Relaxed structures: P6/mmm TaB2(10-12) on P63/mmc AuSn(10-11)

3 cells of TaB2(10-12) on 2 of AuSn(10-11), with [4-2-2-3] along [2-1-1-3]; the film is strained by +2.2% and −1.7% in the plane and −0.1% along its normal. The learned potential PET-MAD placed the film on the substrate, for up to three pairs of terminations. DFT then relaxed up to 6 Å on each side of the interface, with the rest of the substrate held and the rest of the film rigid, and the same atoms of each slab alone.

The strained slab of P6/mmm TaB2(10-12) alone (48 B and 24 Ta atoms), relaxed in r2SCAN+rVV10:
72
Lattice="2.1671 6.7296 0 -8.6686 0 0 0 0 24" pbc="T T F"
Ta -8.048 0.814 6.844
Ta -1.546 3.057 6.844
Ta -3.713 5.3 6.844
B -1.651 0.746 7.128
B -3.818 2.989 7.128
B -5.986 5.233 7.128
B -3.19 1.418 7.153
B -5.357 3.661 7.153
B 1.145 5.905 7.153
Ta -5.344 1.429 8.091
Ta 1.157 3.673 8.091
Ta -1.01 5.916 8.091
B -0.479 1.952 8.526
B -2.646 4.195 8.526
B -4.813 6.439 8.526
B -7.534 1.403 8.995
B -1.033 3.646 8.995
B -3.2 5.889 8.995
Ta -2.659 1.946 9.477
Ta -4.827 4.189 9.477
Ta 1.675 6.433 9.477
B -4.299 0.257 9.907
B -6.466 2.5 9.907
B 0.035 4.744 9.907
B -4.859 1.921 10.365
B -7.026 4.165 10.365
B -0.525 6.408 10.365
Ta -6.501 0.222 10.846
Ta 0 2.465 10.846
Ta -2.167 4.708 10.846
B -1.643 0.763 11.307
B -3.81 3.006 11.307
B -5.978 5.249 11.307
B -0.048 0.18 11.788
B -2.215 2.424 11.788
B -4.382 4.667 11.788
Ta -3.851 0.72 12.258
Ta -6.018 2.963 12.258
Ta 0.484 5.206 12.258
B -7.667 1.261 12.707
B -1.165 3.504 12.707
B -3.333 5.747 12.707
B -6.06 0.689 13.166
B 0.442 2.932 13.166
B -1.725 5.175 13.166
Ta -1.19 1.243 13.662
Ta -3.357 3.486 13.662
Ta -5.524 5.73 13.662
B -4.997 1.784 14.098
B -7.164 4.027 14.098
B -0.663 6.271 14.098
B -3.373 1.234 14.563
B -5.54 3.478 14.563
B 0.962 5.721 14.563
Ta -7.214 1.75 14.985
Ta -0.713 3.994 14.985
Ta -2.88 6.237 14.985
B -0.157 0.072 15.662
B -2.324 2.315 15.662
B -4.491 4.559 15.662
B -0.728 1.723 16.12
B -2.895 3.966 16.12
B -5.062 6.209 16.12
Ta -4.585 2.219 16.343
Ta -6.752 4.462 16.343
Ta -0.25 6.705 16.343
B -6.162 0.611 16.92
B 0.34 2.854 16.92
B -1.827 5.098 16.92
B -4.533 0.053 17.171
B -6.7 2.296 17.171
B -0.199 4.54 17.171

The interface (16 Au, 48 B, 16 Sn and 24 Ta atoms), relaxed in r2SCAN+rVV10:
104
Lattice="2.1671 6.7296 0 -8.6686 0 0 0 0 35.84" pbc="T T F"
Au -4.337 5.425 6.572
Au -0.002 5.425 6.572
Sn -6.502 1.193 7.366
Sn -2.167 1.193 7.366
Au -4.334 2.871 7.68
Au 0 2.871 7.68
Sn -6.503 4.655 8.016
Sn -2.168 4.655 8.016
Au -4.338 0.54 9.269
Au -0.004 0.54 9.269
Sn -4.333 3.048 10.596
Sn 0.001 3.048 10.596
Au -6.501 4.888 10.814
Au -2.167 4.888 10.814
Sn -6.502 0.018 11.047
Sn -2.168 0.018 11.047
Au -6.501 2.542 12.37
Au -2.167 2.542 12.37
Sn -2.228 5.152 13.599
Sn -6.413 5.085 13.668
Au -2.142 0.193 13.866
Au -6.498 0.236 13.966
Sn -4.33 2.144 14.088
Sn -0.003 1.977 14.172
Au -0.103 4.478 15.243
Au -4.187 4.784 15.699
Sn -2.034 0.427 16.603
Au -4.186 2.158 16.778
Sn -6.634 4.378 16.995
Sn -6.476 0.576 17.111
Au 0.028 2.428 17.26
Sn -1.909 4.683 17.318
Ta -0.155 0.086 18.889
Ta -2.303 2.308 18.942
Ta -4.465 4.588 18.858
B -3.911 0.739 19.364
B -6.066 3 19.353
B 0.436 5.23 19.366
B -2.335 0.107 19.646
B -4.496 2.363 19.616
B -6.648 4.614 19.717
Ta 0.437 2.966 20.246
Ta -6.063 0.723 20.258
Ta -1.731 5.217 20.251
B -1.212 1.241 20.669
B -3.389 3.49 20.661
B -5.542 5.734 20.66
B -8.273 0.678 21.1
B -1.773 2.922 21.116
B -3.938 5.162 21.098
Ta -5.567 3.485 21.649
Ta -3.402 1.244 21.659
Ta 0.935 5.727 21.654
B -7.21 1.784 22.057
B -0.705 4.023 22.06
B -2.877 6.267 22.062
B -5.608 1.2 22.536
B 0.895 3.441 22.542
B -1.273 5.686 22.539
Ta -0.729 1.759 23.002
Ta -2.901 4.001 23.006
Ta -5.066 6.249 23.004
B -2.386 0.052 23.487
B -4.553 2.296 23.485
B -6.716 4.538 23.481
B -2.947 1.715 23.95
B -5.113 3.957 23.949
B 1.387 6.202 23.95
Ta -4.582 0.014 24.416
Ta -6.75 2.257 24.416
Ta -0.248 4.5 24.416
B -8.399 0.555 24.865
B -1.897 2.798 24.865
B -4.064 5.041 24.865
B -0.29 2.226 25.324
B -2.457 4.47 25.324
B -4.624 6.713 25.324
Ta -1.922 0.538 25.82
Ta -4.089 2.781 25.82
Ta -6.256 5.024 25.82
B -5.729 1.079 26.256
B 0.773 3.322 26.256
B -1.395 5.565 26.256
B -4.105 0.529 26.721
B -6.272 2.772 26.721
B 0.23 5.015 26.721
Ta -7.946 1.045 27.143
Ta -1.445 3.288 27.143
Ta -3.612 5.531 27.143
B -3.056 1.61 27.82
B -5.223 3.853 27.82
B 1.279 6.096 27.82
B -1.46 1.017 28.278
B -3.627 3.26 28.278
B -5.794 5.503 28.278
Ta -5.316 1.513 28.501
Ta 1.185 3.756 28.501
Ta -0.982 5.999 28.501
B -0.392 2.148 29.078
B -2.559 4.392 29.078
B -4.726 6.635 29.078
B -7.432 1.591 29.329
B -0.931 3.834 29.329
B -3.098 6.077 29.329

The interface (16 Au, 48 B, 16 Sn and 24 Ta atoms), relaxed in r2SCAN+rVV10:
104
Lattice="2.1671 6.7296 0 -8.6686 0 0 0 0 35.84" pbc="T T F"
Au -4.337 5.425 6.583
Au -0.002 5.425 6.583
Sn -6.502 1.193 7.376
Sn -2.167 1.193 7.376
Au -4.334 2.871 7.691
Au 0 2.871 7.691
Sn -6.503 4.655 8.027
Sn -2.168 4.655 8.027
Au -4.338 0.54 9.279
Au -0.004 0.54 9.279
Sn -4.333 3.048 10.607
Sn 0.001 3.048 10.607
Au -6.501 4.888 10.825
Au -2.167 4.888 10.825
Sn -6.502 0.018 11.057
Sn -2.168 0.018 11.057
Au -6.501 2.542 12.38
Au -2.167 2.542 12.38
Sn -6.506 5.125 13.607
Sn -2.174 5.117 13.613
Au -6.511 0.234 13.908
Au -2.173 0.204 13.99
Sn -0.008 2.07 14.118
Sn -4.319 2.039 14.265
Au -4.4 4.582 15.374
Au 0.118 4.553 15.464
Sn -6.547 0.38 16.886
Au -0.177 2.134 16.876
Sn -2.292 0.225 16.977
Sn -2.196 4.429 16.977
Sn -6.43 4.113 17.227
Au -4.351 2.096 17.301
B -0.804 1.169 18.779
B -3.016 3.363 18.831
B -5.111 5.68 18.807
B -7.878 0.547 19.198
B -1.379 2.803 19.151
B -3.549 5.04 19.195
Ta -3.032 1.126 19.782
Ta -5.192 3.37 19.794
Ta 1.32 5.627 19.759
B -6.851 1.661 20.091
B -0.349 3.906 20.067
B -2.512 6.145 20.081
B -5.256 1.063 20.514
B -7.425 3.311 20.501
B -0.917 5.555 20.483
Ta -0.378 1.627 21.11
Ta -2.543 3.875 21.118
Ta -4.71 6.106 21.121
B -4.194 2.157 21.538
B -6.368 4.406 21.528
B 0.14 6.646 21.526
B -2.574 1.595 22.008
B -4.748 3.837 22.016
B 1.756 6.079 21.995
Ta -6.378 2.143 22.501
Ta 0.123 4.386 22.497
Ta -2.038 6.63 22.496
B -8.018 0.446 22.944
B -1.513 2.687 22.945
B -3.681 4.933 22.951
B 0.093 2.112 23.42
B -2.071 4.356 23.421
B -4.239 6.601 23.422
Ta -1.543 0.417 23.867
Ta -3.714 2.666 23.864
Ta -5.881 4.909 23.863
B -5.353 0.955 24.35
B -7.52 3.198 24.35
B -1.019 5.441 24.35
B -3.754 0.375 24.816
B -5.921 2.618 24.816
B 0.58 4.861 24.816
Ta -7.563 0.918 25.296
Ta -1.062 3.161 25.296
Ta -3.229 5.404 25.296
B -2.707 1.457 25.745
B -4.874 3.7 25.745
B 1.628 5.944 25.745
B -1.094 0.89 26.203
B -3.261 3.133 26.203
B -5.429 5.376 26.203
Ta -4.905 1.44 26.66
Ta -7.072 3.684 26.66
Ta -0.571 5.927 26.66
B -0.037 1.985 27.142
B -2.204 4.228 27.142
B -4.372 6.471 27.142
B -7.089 1.435 27.598
B -0.587 3.679 27.598
B -2.755 5.922 27.598
Ta -2.245 1.939 28.028
Ta -4.412 4.182 28.028
Ta -6.579 6.425 28.028
B -3.818 0.322 28.802
B -5.985 2.565 28.802
B 0.516 4.808 28.802
B -4.417 1.925 28.956
B -6.584 4.168 28.956
B -0.082 6.412 28.956
Ta -6.07 0.279 29.302
Ta 0.432 2.522 29.302
Ta -1.736 4.766 29.302

The strained slab of P6/mmm TaB2(10-12) alone (48 B and 24 Ta atoms), relaxed in r2SCAN+rVV10:
72
Lattice="2.1671 6.7296 0 -8.6686 0 0 0 0 24" pbc="T T F"
B -0.891 1.082 6.785
B -3.058 3.325 6.785
B -5.225 5.568 6.785
B -7.935 0.515 7.044
B -1.433 2.758 7.044
B -3.6 5.002 7.044
Ta -3.021 1.137 7.645
Ta -5.188 3.38 7.645
Ta 1.314 5.623 7.645
B -6.873 1.633 7.883
B -0.372 3.876 7.883
B -2.539 6.119 7.883
B -5.279 1.044 8.346
B -7.446 3.287 8.346
B -0.945 5.53 8.346
Ta -0.387 1.615 9.007
Ta -2.554 3.859 9.007
Ta -4.721 6.102 9.007
B -4.22 2.134 9.396
B -6.387 4.378 9.396
B 0.114 6.621 9.396
B -2.593 1.58 9.866
B -4.761 3.824 9.866
B 1.741 6.067 9.866
Ta -6.393 2.125 10.365
Ta 0.109 4.368 10.365
Ta -2.058 6.611 10.365
B -8.035 0.425 10.825
B -1.534 2.668 10.825
B -3.701 4.911 10.825
B 0.076 2.093 11.293
B -2.091 4.336 11.293
B -4.258 6.579 11.293
Ta -1.564 0.399 11.73
Ta -3.731 2.642 11.73
Ta -5.898 4.885 11.73
B -5.374 0.935 12.217
B -7.541 3.178 12.217
B -1.04 5.421 12.217
B -3.775 0.355 12.683
B -5.943 2.598 12.683
B 0.559 4.841 12.683
Ta -7.584 0.898 13.163
Ta -1.083 3.142 13.163
Ta -3.25 5.385 13.163
B -2.728 1.438 13.613
B -4.895 3.681 13.613
B 1.607 5.924 13.613
B -1.115 0.87 14.071
B -3.283 3.113 14.071
B -5.45 5.356 14.071
Ta -4.926 1.421 14.527
Ta -7.093 3.664 14.527
Ta -0.592 5.907 14.527
B -0.058 1.966 15.01
B -2.226 4.209 15.01
B -4.393 6.452 15.01
B -7.11 1.416 15.465
B -0.609 3.659 15.465
B -2.776 5.902 15.465
Ta -2.266 1.919 15.895
Ta -4.433 4.162 15.895
Ta -6.6 6.405 15.895
B -3.839 0.302 16.669
B -6.006 2.545 16.669
B 0.495 4.788 16.669
B -4.438 1.906 16.823
B -6.605 4.149 16.823
B -0.103 6.392 16.823
Ta -6.091 0.26 17.169
Ta 0.411 2.503 17.169
Ta -1.757 4.746 17.169
